Relaxed point defects in SrLiSb (Pnma)

Each is one defect in a periodic cell, named by the atoms that it adds and removes. Nearby atoms may have rearranged, and its site needn't be the most stable one. Unless it was free, the lattice is the bulk crystal's, which may come from another functional.

One interstitial Sr atom (Li16Sb16Sr17, charge +2), loosely relaxed in r2SCAN+rVV10:
49
Lattice="-8.0266 0 8.4342 -8.0266 0 -8.4342 -8.0266 -9.6227 0" pbc="T T T"
Li -14.756 -8.468 -7.837
Sr -11.979 -6.062 -6.691
Sr -7.864 -1.653 -6.282
Sb -13.744 -8.47 -5.058
Sr -16.833 -8.506 -4.997
Sb -13.728 -3.607 -5.029
Li -10.696 -3.667 -4.946
Li -13.314 -6.051 -3.621
Li -5.34 -1.265 -3.632
Li -13.339 -1.214 -3.604
Sb -10.185 -6.049 -3.523
Sb -10.193 -1.25 -3.49
Sr -15.956 -3.677 -2.473
Sr -7.931 -3.662 -2.503
Sr -15.881 -8.47 -2.038
Sr -11.951 -8.483 -1.91
Sr -11.94 -3.669 -1.874
Sr -20.031 -8.476 -1.579
Sb -14.135 -6.07 -0.81
Li -9.298 -6.045 -0.773
Sb -6.18 -6.05 -0.819
Sb -14.189 -1.287 -0.823
Sb -6.13 -1.255 -0.819
Li -17.358 -6.053 -0.674
Li -9.301 -1.296 -0.671
Li -6.463 -3.56 0.532
Sb -9.769 -8.489 0.555
Li -14.327 -3.755 0.558
Li -14.546 -8.473 0.711
Sb -17.858 -3.705 0.663
Sb -9.811 -3.642 0.683
Sb -17.765 -8.477 0.769
Sr -11.957 -6.104 1.7
Sr -3.958 -1.256 1.687
Sr -11.965 -1.259 1.755
Sr -7.862 -5.689 2.194
Sr -16.026 -6.037 2.371
Sr -8 -1.283 2.391
Sb -13.951 -8.476 3.387
Sb -13.719 -3.73 3.399
Li -18.64 -8.473 3.509
Li -10.696 -3.677 3.5
Li -11.486 -8.501 3.933
Li -13.33 -6.119 4.832
Sb -10.193 -6.107 4.947
Sb -10.192 -1.286 4.91
Sr -16.011 -8.485 5.934
Sr -11.974 -3.657 6.561
Li -9.335 -1.305 7.648
